Relaxed structures from a DFT study of an adlayer of acac on Co/Si-terminated CoSi2(110)

They can include metastable forms and reference structures, such as a clean host or a free molecule. Learned potentials proposed many of the starting structures, and made any amorphous part.

A slab (C35Co40H49O14Si80), relaxed in rev-vdW-DF2 with the first 72 atoms held:
218
Lattice="13.1029 0 0 -4.3676 12.3535 0 0 0 27.5" pbc="T T F"
Co 0 0 6
Co 6.551 0 6
Si 2.184 0.772 6
Si 8.735 0.772 6
Si 0 2.316 6
Si 6.551 2.316 6
Co 2.184 3.088 6
Co 8.735 3.088 6
Si 4.368 3.861 6
Si 10.919 3.861 6
Si 2.184 5.405 6
Si 8.735 5.405 6
Co -2.184 6.177 6
Co 4.368 6.177 6
Si 0 6.949 6
Si 6.551 6.949 6
Si -2.184 8.493 6
Si 4.368 8.493 6
Co 0 9.265 6
Co 6.552 9.265 6
Si 2.184 10.037 6
Si 8.735 10.037 6
Si 0 11.581 6
Si 6.551 11.581 6
Co 3.276 0 7.891
Co 9.827 0 7.891
Si 5.46 0.772 7.891
Si 12.011 0.772 7.891
Si 3.276 2.316 7.891
Si 9.827 2.316 7.891
Co -1.092 3.088 7.891
Co 5.459 3.088 7.891
Si 1.092 3.861 7.891
Si 7.643 3.861 7.891
Si -1.092 5.405 7.891
Si 5.46 5.405 7.891
Co 1.092 6.177 7.891
Co 7.643 6.177 7.891
Si 3.276 6.949 7.891
Si 9.827 6.949 7.891
Si 1.092 8.493 7.891
Si 7.643 8.493 7.891
Co -3.276 9.265 7.891
Co 3.276 9.265 7.891
Si -1.092 10.037 7.891
Si 5.46 10.037 7.891
Si -3.276 11.581 7.891
Si 3.276 11.581 7.891
Co 0 0 9.783
Co 6.551 0 9.783
Si 2.184 0.772 9.783
Si 8.735 0.772 9.783
Si 0 2.316 9.783
Si 6.551 2.316 9.783
Co 2.184 3.088 9.783
Co 8.735 3.088 9.783
Si 4.368 3.861 9.783
Si 10.919 3.861 9.783
Si 2.184 5.405 9.783
Si 8.735 5.405 9.783
Co -2.184 6.177 9.783
Co 4.368 6.177 9.783
Si 0 6.949 9.783
Si 6.551 6.949 9.783
Si -2.184 8.493 9.783
Si 4.368 8.493 9.783
Co 0 9.265 9.783
Co 6.552 9.265 9.783
Si 2.184 10.037 9.783
Si 8.735 10.037 9.783
Si 0 11.581 9.783
Si 6.551 11.581 9.783
Co 3.272 0.035 11.645
Si 7.619 3.875 11.628
Si 1.147 8.491 11.618
Co 3.319 9.272 11.554
Si -1.118 10.063 11.612
Si 5.482 0.756 11.706
Si 12.01 0.789 11.662
Si 3.279 2.344 11.686
Si 9.842 2.315 11.66
Co 5.456 3.087 11.708
Si 1.117 3.825 11.699
Si -1.121 5.424 11.735
Si 5.456 5.431 11.696
Co 1.086 6.156 11.714
Co 7.662 6.184 11.691
Si 3.315 6.962 11.7
Si 7.612 8.494 11.693
Co 9.805 9.251 11.734
Si 5.497 10.008 11.732
Si -3.293 11.57 11.674
Si 3.244 11.569 11.704
Co 5.457 12.333 11.665
Co -1.103 3.124 11.762
Si 9.868 6.92 11.75
Si 2.135 0.818 13.398
Si 8.661 0.783 13.415
Co 8.653 3.057 13.447
Si 2.266 5.349 13.403
Si 6.49 6.988 13.45
Si -2.027 8.489 13.446
Co 0.05 9.335 13.396
Si 0.007 11.564 13.408
Co -0.006 0.058 13.54
Si 6.564 2.23 13.505
Si 0.058 2.277 13.481
Si 4.391 3.958 13.482
Si 8.785 5.33 13.478
Si 0.012 7.049 13.504
Si 4.291 8.579 13.522
Si 2.237 9.94 13.472
Si 8.676 10.071 13.515
Si 6.585 11.574 13.457
Co 2.168 12.289 13.645
Co 2.251 3.094 13.655
Si 10.825 3.82 13.707
Co -2.139 6.165 13.704
Co 4.356 6.231 13.655
Co 6.569 9.255 13.672
O 3.259 0.066 14.715
O 5.177 12.192 14.742
O 7.663 6.337 14.791
O 5.308 3.319 14.895
O 0.765 6.767 15.076
O 9.242 10.851 15.093
H -0.181 4.66 15.297
O 10.782 3.231 15.418
O 2.521 2.797 15.576
H 8.887 8.354 15.559
O 2.152 11.873 15.64
O 4.117 6.214 15.655
O 6.457 9.103 15.656
O -2.112 6.224 15.794
H 1.787 9.229 15.923
H -1.291 10.139 15.881
H 0.461 3.163 15.998
H 7.825 4.078 15.982
H -2.539 8.641 15.983
C 7.549 6.179 16.128
C -1.034 12.24 16.068
C 5.226 12.208 16.091
H 11.396 0.943 16.158
C 5.448 3.42 16.226
C -0.194 4.023 16.188
C 0.684 7.456 16.209
H 2.783 7.814 16.18
H 0.35 10.642 16.21
C 9.528 8.846 16.305
C 9.325 10.308 16.308
H 7.203 11.551 16.276
H 7.139 2.128 16.363
H 5.559 1.355 16.547
C 11.552 3.502 16.465
H 9.243 4.963 16.47
C 1.862 8.3 16.523
C -0.697 10.851 16.468
C 10.95 0.044 16.601
C 8.152 4.921 16.611
C 2.737 2.269 16.697
C 6.515 8.455 16.739
C 2.78 11.848 16.736
C 6.137 2.248 16.805
C 4.376 5.683 16.771
C 3.144 0.909 16.938
C -1.637 6.688 16.872
C 4.172 12.031 16.936
O 0.402 0.922 17
C 5.041 4.455 17.023
H 0.216 4.583 17.038
C 6.98 7.113 16.956
C -0.402 7.391 17.045
H 9.363 8.413 17.293
H -0.858 10.688 17.541
C -3.788 10.966 17.52
H 1.913 8.554 17.589
H 10.97 0.115 17.694
H 2.397 4.146 17.691
H 7.924 4.717 17.662
C 0.452 0.01 17.834
O 8.991 2.389 17.759
C 11.216 3.24 17.781
H 5.175 9.758 17.798
H 6.259 2.335 17.891
C 2.454 3.083 17.938
H 4.12 7.5 17.919
H 3.223 0.637 17.993
C 3.924 6.427 18.016
H 9.614 6.414 17.991
H 6.944 6.793 17.999
H -0.285 7.902 18.003
C 6.121 9.228 17.981
C 2.002 11.626 18.024
H 1 12.06 17.959
H 4.464 12.094 17.984
H 5.245 4.27 18.078
H 2.836 6.307 18.15
C 10.69 6.498 18.164
H 6.888 9.996 18.175
H 1.893 10.55 18.229
H 1.48 2.761 18.337
C 10.027 2.692 18.368
H 9.405 10.296 18.38
H -1.083 3.473 18.483
H 11.022 5.562 18.641
H 3.217 2.918 18.714
H 4.419 6.044 18.918
H -2.214 7.324 18.861
H 6.031 8.59 18.869
H 2.533 12.079 18.872
C 0.385 0.342 19.325
H -0.056 1.338 19.461
H 1.402 0.351 19.753
C 10.075 2.453 19.878
H 8.538 11.951 19.888
H 10.35 1.401 20.065
H 9.074 2.613 20.301
H 10.807 3.087 20.397

A slab (C40Co40H56O16Si80), relaxed in rev-vdW-DF2 with the first 72 atoms held:
232
Lattice="13.1029 0 0 -4.3676 12.3535 0 0 0 27.5" pbc="T T F"
Co 0 0 6
Co 6.551 0 6
Si 2.184 0.772 6
Si 8.735 0.772 6
Si 0 2.316 6
Si 6.551 2.316 6
Co 2.184 3.088 6
Co 8.735 3.088 6
Si 4.368 3.861 6
Si 10.919 3.861 6
Si 2.184 5.405 6
Si 8.735 5.405 6
Co -2.184 6.177 6
Co 4.368 6.177 6
Si 0 6.949 6
Si 6.551 6.949 6
Si -2.184 8.493 6
Si 4.368 8.493 6
Co 0 9.265 6
Co 6.552 9.265 6
Si 2.184 10.037 6
Si 8.735 10.037 6
Si 0 11.581 6
Si 6.551 11.581 6
Co 3.276 0 7.891
Co 9.827 0 7.891
Si 5.46 0.772 7.891
Si 12.011 0.772 7.891
Si 3.276 2.316 7.891
Si 9.827 2.316 7.891
Co -1.092 3.088 7.891
Co 5.459 3.088 7.891
Si 1.092 3.861 7.891
Si 7.643 3.861 7.891
Si -1.092 5.405 7.891
Si 5.46 5.405 7.891
Co 1.092 6.177 7.891
Co 7.643 6.177 7.891
Si 3.276 6.949 7.891
Si 9.827 6.949 7.891
Si 1.092 8.493 7.891
Si 7.643 8.493 7.891
Co -3.276 9.265 7.891
Co 3.276 9.265 7.891
Si -1.092 10.037 7.891
Si 5.46 10.037 7.891
Si -3.276 11.581 7.891
Si 3.276 11.581 7.891
Co 0 0 9.783
Co 6.551 0 9.783
Si 2.184 0.772 9.783
Si 8.735 0.772 9.783
Si 0 2.316 9.783
Si 6.551 2.316 9.783
Co 2.184 3.088 9.783
Co 8.735 3.088 9.783
Si 4.368 3.861 9.783
Si 10.919 3.861 9.783
Si 2.184 5.405 9.783
Si 8.735 5.405 9.783
Co -2.184 6.177 9.783
Co 4.368 6.177 9.783
Si 0 6.949 9.783
Si 6.551 6.949 9.783
Si -2.184 8.493 9.783
Si 4.368 8.493 9.783
Co 0 9.265 9.783
Co 6.552 9.265 9.783
Si 2.184 10.037 9.783
Si 8.735 10.037 9.783
Si 0 11.581 9.783
Si 6.551 11.581 9.783
Si 5.394 0.779 11.594
Co 5.458 3.095 11.635
Co 9.804 0.031 11.718
Si 12.036 0.796 11.671
Si 3.262 2.334 11.688
Si 9.796 2.328 11.703
Co -1.087 3.113 11.692
Si 7.65 3.818 11.708
Si 1.131 3.888 11.686
Si -1.09 5.416 11.689
Si 5.473 5.413 11.672
Co 1.122 6.196 11.672
Co 7.66 6.152 11.684
Si 3.328 6.947 11.71
Si 9.847 6.917 11.712
Si 1.071 8.498 11.691
Si 7.641 8.504 11.678
Co 3.28 9.243 11.66
Co 9.82 9.249 11.678
Si -1.094 10.007 11.701
Si 5.46 10.034 11.668
Si -3.288 11.604 11.687
Si 3.275 11.571 11.652
Co -1.126 12.346 11.703
Si 6.544 2.22 13.396
Si 0.108 2.345 13.414
Si 4.353 3.917 13.392
Si -0.065 6.951 13.414
Si 6.56 7.068 13.411
Si 2.064 10.056 13.375
Si 8.722 10.154 13.409
Si 6.636 11.588 13.357
Co 2.032 12.32 13.41
Si 2.173 0.879 13.491
Si 10.839 3.834 13.468
Si 8.782 5.325 13.45
Si 2.265 5.466 13.471
Si -2.202 8.436 13.479
Si 4.416 8.501 13.475
Si -0.03 11.496 13.491
Co 0.011 0.072 13.621
Si 8.564 0.668 13.617
Co 2.22 3.171 13.644
Co 4.458 6.177 13.65
Co 6.557 9.356 13.61
Co 8.697 2.999 13.668
Co 10.927 6.128 13.669
Co -0.063 9.214 13.657
O 5.548 3.215 14.688
O 3.019 9.239 14.71
O 0.928 6.152 14.759
O 7.652 6.684 14.774
O 9.717 9.522 14.763
O 2.992 0.274 14.941
O 11.52 3.053 14.898
H 10.603 0.942 15.311
O 3.884 12.299 15.324
O 0.085 0.187 15.626
O 4.989 6.006 15.634
O 7.028 9.555 15.574
H 5.417 0.894 15.717
O 8.591 2.777 15.702
O 2.413 3.419 15.672
O -2.034 5.793 15.685
O 0.047 9.004 15.7
H 6.516 11.574 15.703
H 2.975 7.058 15.936
C 5.505 2.983 16.023
C 10.466 0.172 16.082
H 7.455 4.547 16.114
C 1.024 6.271 16.104
C 7.646 6.634 16.113
C 3.102 9.327 16.054
C -3.25 9.595 16.106
H 5.08 10.007 16.097
C 11.566 3.077 16.228
H 0.371 3.932 16.222
H 9.792 7.501 16.2
H 4.899 8.261 16.186
C 3.145 0.408 16.259
H 6.946 1.477 16.296
H 9.091 5.153 16.312
C 5.865 1.618 16.415
H 0.329 2.192 16.402
H -1.712 8.193 16.408
C 4.671 12.327 16.391
H 2.871 5.406 16.476
C 4.472 9.217 16.537
H -1.103 10.685 16.477
C 8.042 5.323 16.607
C 2.4 6.391 16.582
H 0.452 11.524 16.628
C -0.166 3.123 16.719
C 5.078 5.381 16.733
C -2.774 8.328 16.665
C 7.206 9.033 16.718
C -3.96 11.982 16.727
C 2.563 2.846 16.797
C 9.134 2.841 16.848
C -1.405 5.915 16.783
C 0.685 9.153 16.779
C 5.241 3.977 16.916
C 2.073 9.38 16.926
C -3.45 10.68 16.91
C -0.622 11.575 16.878
H 11.034 0.459 16.96
C 2.93 1.514 17.043
C -0.025 6.176 16.964
C 7.439 7.669 16.971
C 10.517 2.957 17.094
H 5.592 1.392 17.447
H 2.443 6.719 17.627
H 4.497 9.273 17.628
H 7.936 5.256 17.694
C 4.369 12.099 17.73
H -0.123 3.227 17.807
H -2.913 8.299 17.752
H 6.993 10.921 17.784
H 7.249 3.003 17.947
H 4.982 7.213 17.919
C 0.174 0.366 18.043
H 12.348 0.948 18.04
H 5.262 3.649 17.957
H 1.706 4.495 17.966
H 9.911 5.683 18.045
H 0.274 6.248 18.01
H 7.562 7.408 18.024
H 2.397 9.452 17.962
C 7.088 9.857 17.988
H -3.214 10.453 17.95
H -0.7 11.616 17.969
H 3.13 1.306 18.096
C 8.308 2.829 18.127
H 10.802 2.946 18.147
C 2.358 3.631 18.095
C 10.991 5.791 18.13
C 5.059 6.135 18.058
H -1.063 9.076 18.128
H 0.991 1.074 18.231
C 0.025 9.067 18.153
O 2.024 11.881 18.26
H 5.283 12.133 18.327
H 3.32 3.975 18.494
H 8.423 1.862 18.633
H 5.966 5.909 18.641
H 6.205 9.53 18.559
H 7.958 9.685 18.637
C 3.224 11.864 18.571
H -1.71 4.934 18.69
H 4.207 5.796 18.667
H -1.891 6.685 18.734
H 0.363 8.155 18.668
H 8.69 3.6 18.812
H 0.386 9.917 18.751
H 1.918 2.975 18.859
H -4.228 12.014 18.882
C 3.584 11.549 20.028
H 3.963 10.514 20.1
H 4.375 12.206 20.42
H 2.685 11.634 20.65

A slab (C40Co40H56O16Si80), relaxed in rev-vdW-DF2 with the first 72 atoms held:
232
Lattice="13.1029 0 0 -4.3676 12.3535 0 0 0 27.5" pbc="T T F"
Co 0 0 6
Co 6.551 0 6
Si 2.184 0.772 6
Si 8.735 0.772 6
Si 0 2.316 6
Si 6.551 2.316 6
Co 2.184 3.088 6
Co 8.735 3.088 6
Si 4.368 3.861 6
Si 10.919 3.861 6
Si 2.184 5.405 6
Si 8.735 5.405 6
Co -2.184 6.177 6
Co 4.368 6.177 6
Si 0 6.949 6
Si 6.551 6.949 6
Si -2.184 8.493 6
Si 4.368 8.493 6
Co 0 9.265 6
Co 6.552 9.265 6
Si 2.184 10.037 6
Si 8.735 10.037 6
Si 0 11.581 6
Si 6.551 11.581 6
Co 3.276 0 7.891
Co 9.827 0 7.891
Si 5.46 0.772 7.891
Si 12.011 0.772 7.891
Si 3.276 2.316 7.891
Si 9.827 2.316 7.891
Co -1.092 3.088 7.891
Co 5.459 3.088 7.891
Si 1.092 3.861 7.891
Si 7.643 3.861 7.891
Si -1.092 5.405 7.891
Si 5.46 5.405 7.891
Co 1.092 6.177 7.891
Co 7.643 6.177 7.891
Si 3.276 6.949 7.891
Si 9.827 6.949 7.891
Si 1.092 8.493 7.891
Si 7.643 8.493 7.891
Co -3.276 9.265 7.891
Co 3.276 9.265 7.891
Si -1.092 10.037 7.891
Si 5.46 10.037 7.891
Si -3.276 11.581 7.891
Si 3.276 11.581 7.891
Co 0 0 9.783
Co 6.551 0 9.783
Si 2.184 0.772 9.783
Si 8.735 0.772 9.783
Si 0 2.316 9.783
Si 6.551 2.316 9.783
Co 2.184 3.088 9.783
Co 8.735 3.088 9.783
Si 4.368 3.861 9.783
Si 10.919 3.861 9.783
Si 2.184 5.405 9.783
Si 8.735 5.405 9.783
Co -2.184 6.177 9.783
Co 4.368 6.177 9.783
Si 0 6.949 9.783
Si 6.551 6.949 9.783
Si -2.184 8.493 9.783
Si 4.368 8.493 9.783
Co 0 9.265 9.783
Co 6.552 9.265 9.783
Si 2.184 10.037 9.783
Si 8.735 10.037 9.783
Si 0 11.581 9.783
Si 6.551 11.581 9.783
Si 9.925 2.286 11.529
Si 5.467 0.765 11.648
Co -1.061 3.1 11.605
Si 7.673 8.379 11.649
Si 5.459 10.101 11.631
Si 3.352 11.565 11.565
Co 9.834 0.045 11.655
Si 3.19 2.324 11.725
Co 5.372 3.077 11.688
Si 7.588 3.685 11.671
Si 1.09 3.857 11.74
Si -1.123 5.381 11.674
Si 5.495 5.392 11.703
Co 1.106 6.21 11.687
Si 3.326 6.917 11.719
Si 9.871 6.933 11.662
Si 1.107 8.53 11.691
Co 3.282 9.233 11.659
Co -3.243 9.275 11.714
Si -1.024 10.048 11.711
Si -3.262 11.626 11.715
Co -1.074 12.352 11.726
Si 12.071 0.744 11.802
Co 7.793 5.967 11.859
Si 9.216 4.57 13.241
Si 8.578 10.172 13.32
Si 6.47 2.241 13.437
Co 8.684 2.234 13.391
Si -0.098 6.966 13.399
Si -2.061 8.434 13.412
Si 4.453 8.421 13.416
Co 6.537 9.301 13.381
Co 6.86 0.052 13.464
Si 2.18 0.863 13.509
Si 4.255 3.853 13.464
Si 2.233 5.419 13.456
Si 6.636 6.984 13.533
Si 2.269 10.159 13.462
Si 0.238 11.643 13.489
Si -0.252 2.375 13.6
Co 10.873 6.156 13.575
Si 6.484 11.6 13.588
Co 2.084 3.135 13.711
Co 4.453 6.102 13.668
Co 0.091 9.305 13.664
Co 0.101 0.007 13.799
Si 8.896 0.23 14.538
Si 10.522 2.734 14.507
O 3.207 9.082 14.727
O 3.486 0.377 14.766
O 5.464 3.105 14.793
O 0.692 6.197 14.788
H -2.256 10.391 15.039
O 7.313 7.327 15.092
H 7.221 4.737 15.171
H 8.91 5.182 15.519
O 10.788 6.206 15.533
H 9.316 9.553 15.508
O 0.411 8.996 15.629
O 2.077 3.245 15.73
O 4.711 6.051 15.66
H 5.416 10.061 15.8
O -3.906 12.285 15.828
C 7.883 5.173 15.931
C -2.908 10.114 15.884
H -0.396 3.736 16.027
C 3.649 0.499 16.11
H 11.197 0.578 16.103
H 6.3 1.048 16.07
C 5.651 3.093 16.148
C 0.7 6.223 16.128
H 2.652 7.016 16.149
C 3.431 9.333 16.051
H 0.961 11.556 16.12
O 10.178 3.061 16.18
C 7.541 6.587 16.179
O 8.671 0.079 16.275
H 5.302 8.378 16.258
H 2.537 5.291 16.441
C 4.848 9.365 16.439
H 7.522 2.23 16.546
H -2.355 9.435 16.545
H -0.33 2.031 16.551
C 6.453 1.966 16.648
H -0.598 10.842 16.583
C -3.401 11.357 16.57
C -1.771 6.261 16.676
C 2.063 6.254 16.666
C 1.012 9.151 16.728
C 0.031 11.732 16.686
C 2.474 2.698 16.792
H 7.916 4.551 16.831
C 4.864 5.455 16.764
C 3.188 1.474 16.934
C -0.625 3.05 16.855
C -0.383 6.191 16.949
C 2.401 9.445 16.927
O 7.564 9.429 16.917
H 6.933 11.361 16.892
C 10.957 0.048 17.032
C 5.263 4.1 16.981
C 11.043 3.118 17.206
C 9.506 0.051 17.316
C 7.55 7.13 17.436
H 4.967 9.645 17.492
H 6.274 1.78 17.712
H -0.03 3.314 17.724
H 2.067 6.435 17.744
H 0.293 11.907 17.731
H 9.995 7.462 17.825
C 7.507 8.531 17.768
H 11.547 0.468 17.855
H 9.658 5.726 17.91
C 10.462 6.467 17.885
H 4.392 7.263 17.889
H -0.818 8.829 17.857
H 3.445 1.263 17.974
H 5.477 3.87 18.028
H -0.13 6.177 18.008
C 0.248 9.008 18.03
H 2.686 9.675 17.953
C -3.225 11.361 17.966
C 2.254 3.363 18.136
H 1.704 4.301 18.065
C 4.665 6.219 18.063
H 7.685 6.422 18.254
H -2.769 10.445 18.344
C 10.666 3.196 18.523
H 3.23 3.541 18.612
O 8.29 3.517 18.565
H 0.662 8.178 18.624
H 0.385 9.919 18.632
O 2.357 12.004 18.584
C 4.725 12.314 18.632
H 3.88 5.73 18.659
H 5.583 6.179 18.662
O 0.3 1.081 18.806
H 1.695 2.66 18.776
H -2.062 6.395 18.813
C -3.514 12.324 18.973
C 9.365 3.304 19.147
H 11.507 3.127 19.217
C 7.398 8.888 19.242
C 3.417 12.156 19.215
H 9.921 0.006 19.343
H 7.598 9.958 19.379
H 6.379 8.663 19.602
H 8.093 8.293 19.856
C -3.073 11.967 20.392
H -2.779 10.915 20.511
H 2.154 0.247 20.669
C 9.383 3.205 20.665
C 3.351 12.181 20.738
H 9.906 2.294 20.996
H 7.384 0.829 21.055
H 8.357 3.212 21.051
H 9.934 4.061 21.088
H 2.596 11.46 21.08
H -3.887 12.205 21.093
H 4.316 11.976 21.222

A slab (C40Co40H56O16Si80), relaxed in rev-vdW-DF2 with the first 72 atoms held:
232
Lattice="13.1029 0 0 -4.3676 12.3535 0 0 0 27.5" pbc="T T F"
Co 0 0 6
Co 6.551 0 6
Si 2.184 0.772 6
Si 8.735 0.772 6
Si 0 2.316 6
Si 6.551 2.316 6
Co 2.184 3.088 6
Co 8.735 3.088 6
Si 4.368 3.861 6
Si 10.919 3.861 6
Si 2.184 5.405 6
Si 8.735 5.405 6
Co -2.184 6.177 6
Co 4.368 6.177 6
Si 0 6.949 6
Si 6.551 6.949 6
Si -2.184 8.493 6
Si 4.368 8.493 6
Co 0 9.265 6
Co 6.552 9.265 6
Si 2.184 10.037 6
Si 8.735 10.037 6
Si 0 11.581 6
Si 6.551 11.581 6
Co 3.276 0 7.891
Co 9.827 0 7.891
Si 5.46 0.772 7.891
Si 12.011 0.772 7.891
Si 3.276 2.316 7.891
Si 9.827 2.316 7.891
Co -1.092 3.088 7.891
Co 5.459 3.088 7.891
Si 1.092 3.861 7.891
Si 7.643 3.861 7.891
Si -1.092 5.405 7.891
Si 5.46 5.405 7.891
Co 1.092 6.177 7.891
Co 7.643 6.177 7.891
Si 3.276 6.949 7.891
Si 9.827 6.949 7.891
Si 1.092 8.493 7.891
Si 7.643 8.493 7.891
Co -3.276 9.265 7.891
Co 3.276 9.265 7.891
Si -1.092 10.037 7.891
Si 5.46 10.037 7.891
Si -3.276 11.581 7.891
Si 3.276 11.581 7.891
Co 0 0 9.783
Co 6.551 0 9.783
Si 2.184 0.772 9.783
Si 8.735 0.772 9.783
Si 0 2.316 9.783
Si 6.551 2.316 9.783
Co 2.184 3.088 9.783
Co 8.735 3.088 9.783
Si 4.368 3.861 9.783
Si 10.919 3.861 9.783
Si 2.184 5.405 9.783
Si 8.735 5.405 9.783
Co -2.184 6.177 9.783
Co 4.368 6.177 9.783
Si 0 6.949 9.783
Si 6.551 6.949 9.783
Si -2.184 8.493 9.783
Si 4.368 8.493 9.783
Co 0 9.265 9.783
Co 6.552 9.265 9.783
Si 2.184 10.037 9.783
Si 8.735 10.037 9.783
Si 0 11.581 9.783
Si 6.551 11.581 9.783
Si 5.413 0.783 11.61
Co 5.472 3.1 11.649
Si 9.78 6.96 11.61
Co -3.263 9.276 11.649
Co 9.822 0.021 11.719
Si 12.056 0.782 11.694
Si 3.281 2.324 11.682
Si 9.801 2.314 11.707
Co -1.083 3.081 11.671
Si 7.667 3.812 11.732
Si 1.108 3.854 11.677
Si -1.081 5.404 11.652
Si 5.46 5.425 11.676
Co 7.63 6.149 11.698
Co 1.087 6.197 11.719
Si 3.32 6.958 11.694
Si 1.065 8.491 11.707
Si 7.648 8.501 11.682
Co 3.284 9.258 11.671
Si -1.068 9.989 11.732
Si 5.476 10.031 11.677
Si -3.275 11.602 11.676
Si 3.286 11.581 11.652
Co -1.105 12.325 11.697
Si 6.568 2.215 13.42
Si 4.382 3.939 13.406
Si 10.83 3.873 13.415
Si 2.289 5.403 13.364
Co 10.795 6.134 13.418
Si -2.167 8.391 13.42
Si 2.094 10.049 13.415
Si 8.749 10.116 13.405
Si 6.657 11.581 13.364
Co 2.06 12.31 13.418
Si 2.179 0.878 13.455
Si 0.066 2.349 13.476
Si 8.729 5.309 13.503
Si 6.546 7.055 13.456
Si 4.434 8.527 13.476
Si -0.007 11.486 13.504
Co 0.059 0.024 13.631
Co 2.224 3.158 13.625
Co 4.426 6.201 13.631
Co 6.592 9.336 13.625
Si 8.594 0.649 13.654
Co 8.733 2.974 13.697
Si -0.141 6.825 13.654
Co -0.002 9.15 13.697
O 5.437 3.206 14.705
O -3.298 9.382 14.704
O 11.793 3.042 14.763
O 3.056 9.216 14.764
O 3.136 0.303 14.854
O 7.499 6.483 14.857
H 10.697 0.999 15.321
H 1.959 7.17 15.325
O -0.392 6.155 15.365
O 3.979 12.335 15.366
O 2.686 3.405 15.574
O 4.618 6.162 15.622
O 7.053 9.586 15.574
O -4.113 12.336 15.623
O 8.852 2.822 15.727
O 0.116 8.992 15.727
H 2.268 5.469 15.762
H 6.639 11.652 15.76
H 5.608 1.069 15.971
H 9.972 7.243 15.966
C 10.574 0.251 16.115
C 11.882 3.123 16.11
C 5.619 3.187 16.052
H 0.728 3.872 16.134
C 1.834 6.421 16.117
C 3.145 9.298 16.111
C -3.115 9.36 16.051
H 5.092 10.055 16.133
C 3.317 0.421 16.179
H 0.598 2.118 16.242
C 7.679 6.602 16.182
H 4.968 8.3 16.245
H 7.165 1.764 16.338
H -1.573 7.934 16.336
C 9.144 0.037 16.425
H 7.738 4.525 16.389
C 0.404 6.208 16.425
H -0.993 10.699 16.389
C 6.092 1.875 16.534
H 9.322 5.329 16.491
C -2.646 8.047 16.531
H 0.593 11.5 16.478
C 0.152 3.064 16.586
C 4.519 9.246 16.587
C 2.888 2.876 16.711
C 4.968 5.591 16.706
C 7.254 9.058 16.712
C -3.762 11.765 16.706
C 9.459 2.969 16.825
C 8.256 5.401 16.775
C 0.722 9.139 16.825
C -0.471 11.573 16.77
C 5.446 4.26 16.879
C -3.286 10.433 16.878
H 11.139 0.575 16.988
C 3.159 1.524 16.971
C 10.854 3.155 16.989
H 2.398 6.744 16.992
C 7.522 7.705 16.974
C 2.117 9.327 16.99
H 5.903 1.734 17.602
H 10.268 7.905 17.599
H 0.185 3.123 17.676
H 4.551 9.308 17.677
H 2.73 4.78 17.758
C 0.086 5.992 17.757
H 7.098 10.964 17.756
C 4.461 12.177 17.757
H 5.679 4.016 17.916
H 8.217 5.447 17.867
H -3.053 10.188 17.916
H -0.501 11.621 17.862
C 0.451 0.188 18.007
H 12.606 0.742 18.036
H 3.398 1.316 18.016
H 11.173 3.24 18.027
C 2.797 3.715 17.974
C 4.811 6.368 18.006
H 3.87 6.932 18.028
H 7.761 7.499 18.019
H 2.435 9.414 18.028
C 7.165 9.899 17.974
H 1.253 0.933 18.099
H 7.657 2.958 18.081
H 5.621 7.104 18.106
H -1.081 9.13 18.079
C 8.743 2.93 18.167
O 10.829 5.783 18.161
C 0.005 9.1 18.166
O 2.101 11.958 18.155
H 0.984 6.021 18.381
H 5.358 12.209 18.381
H 1.905 3.424 18.548
C -1.097 5.764 18.544
H 6.272 9.608 18.548
C 3.277 11.949 18.543
H 3.661 3.526 18.625
H 8.029 9.71 18.624
H 9.028 2.013 18.699
H 0.286 8.181 18.698
H 9.096 3.782 18.767
H 0.358 9.95 18.768
H 4.844 5.703 18.878
H -3.87 11.878 18.879
C -0.812 5.485 20.023
C 3.555 11.707 20.029
H -0.19 4.581 20.137
H 4.339 10.947 20.179
H 8.282 0.281 20.506
H -0.253 6.315 20.484
H 2.63 11.393 20.527
H -1.759 5.345 20.557
